Relaxed structures: Ag(111) on Li2O(111) (antifluorite structure)

The metal film is strained to fit the substrate, and the learned potential PET-MAD placed it. DFT then relaxed the substrate's upper half and the film's two nearest planes, with the rest of the film rigid.

The substrate's slab alone (56 Li and 28 O atoms), relaxed in r2SCAN+rVV10:
84
Lattice="-1.6129 8.3807 0 -6.4515 -5.5872 0 0 0 30.0011" pbc="T T F"
Li -6.456 -3.728 5.5
Li -4.843 -0.935 5.5
Li -1.618 -0.935 5.5
Li -6.456 1.859 5.5
Li -3.231 1.859 5.5
Li -4.843 4.652 5.5
Li -1.618 4.652 5.5
O -6.455 -1.866 6.133
O -3.229 -1.866 6.133
O -4.842 0.928 6.133
O -1.616 0.928 6.133
O -6.455 3.721 6.133
O -3.229 3.721 6.133
O -1.616 6.515 6.133
Li -4.843 -2.796 6.797
Li -6.456 -0.002 6.797
Li -3.23 -0.002 6.797
Li -0.005 -0.002 6.797
Li -4.843 2.791 6.797
Li -1.617 2.791 6.797
Li -3.23 5.585 6.797
Li -6.452 -1.864 8.118
Li -3.226 -1.864 8.118
Li -4.839 0.929 8.118
Li -1.613 0.929 8.118
Li -6.452 3.723 8.118
Li -3.226 3.723 8.118
Li -1.613 6.516 8.118
O -4.837 -2.793 8.782
O -6.449 0 8.782
O -3.224 0 8.782
O -8.062 2.794 8.782
O -4.837 2.794 8.782
O -1.611 2.794 8.782
O -3.224 5.588 8.782
Li -6.452 -3.725 9.442
Li -4.839 -0.931 9.442
Li -1.613 -0.931 9.442
Li -6.452 1.862 9.442
Li -3.226 1.862 9.442
Li -4.839 4.656 9.442
Li -1.613 4.656 9.442
Li -4.839 -2.794 10.759
Li -6.452 0 10.759
Li -3.226 0 10.759
Li 0 0 10.759
Li -4.839 2.794 10.759
Li -1.613 2.794 10.759
Li -3.226 5.587 10.759
O -6.449 -3.725 11.419
O -4.836 -0.931 11.419
O -1.611 -0.931 11.419
O -6.449 1.863 11.419
O -3.224 1.863 11.419
O -4.836 4.656 11.419
O -1.611 4.656 11.419
Li -6.451 -1.86 12.083
Li -3.225 -1.86 12.083
Li -4.838 0.933 12.083
Li -1.612 0.934 12.083
Li -6.451 3.727 12.083
Li -3.225 3.727 12.083
Li -1.612 6.521 12.083
Li -6.454 -3.723 13.407
Li -4.841 -0.929 13.407
Li -1.615 -0.929 13.407
Li -6.454 1.865 13.407
Li -3.228 1.865 13.407
Li -4.841 4.658 13.407
Li -1.615 4.658 13.407
O -6.452 -1.858 14.068
O -3.226 -1.858 14.068
O -4.839 0.936 14.068
O -1.613 0.936 14.068
O -6.452 3.729 14.068
O -3.226 3.729 14.068
O -1.613 6.523 14.068
Li -4.839 -2.791 14.705
Li -6.452 0.003 14.705
Li -3.226 0.003 14.705
Li 0 0.003 14.705
Li -4.839 2.797 14.705
Li -1.613 2.797 14.705
Li -3.226 5.59 14.705

The strained film alone (36 Ag atoms), relaxed in r2SCAN+rVV10:
36
Lattice="-1.6129 8.3807 0 -6.4515 -5.5872 0 0 0 30.0011" pbc="T T F"
Ag -5.551 -2.229 16.942
Ag -3.401 -0.367 16.942
Ag -6.089 0.564 16.942
Ag -1.25 1.496 16.942
Ag -3.938 2.427 16.942
Ag -6.626 3.358 16.942
Ag -1.788 4.289 16.942
Ag -4.476 5.22 16.942
Ag -2.325 7.083 16.942
Ag -6.089 -3.785 19.316
Ag -3.938 -1.922 19.316
Ag -6.627 -0.991 19.316
Ag -1.788 -0.06 19.316
Ag -4.476 0.871 19.316
Ag -7.164 1.802 19.316
Ag -2.325 2.734 19.316
Ag -5.014 3.665 19.316
Ag -2.863 5.527 19.316
Ag -4.474 -3.474 21.674
Ag -2.323 -1.611 21.674
Ag -5.011 -0.68 21.674
Ag -0.173 0.251 21.674
Ag -2.861 1.182 21.674
Ag -5.549 2.113 21.674
Ag -0.71 3.045 21.674
Ag -3.398 3.976 21.674
Ag -1.248 5.838 21.674
Ag -5.549 -2.232 24.027
Ag -3.398 -0.37 24.027
Ag -6.087 0.562 24.027
Ag -1.248 1.493 24.027
Ag -3.936 2.424 24.027
Ag -6.624 3.355 24.027
Ag -1.786 4.286 24.027
Ag -4.474 5.218 24.027
Ag -2.323 7.08 24.027
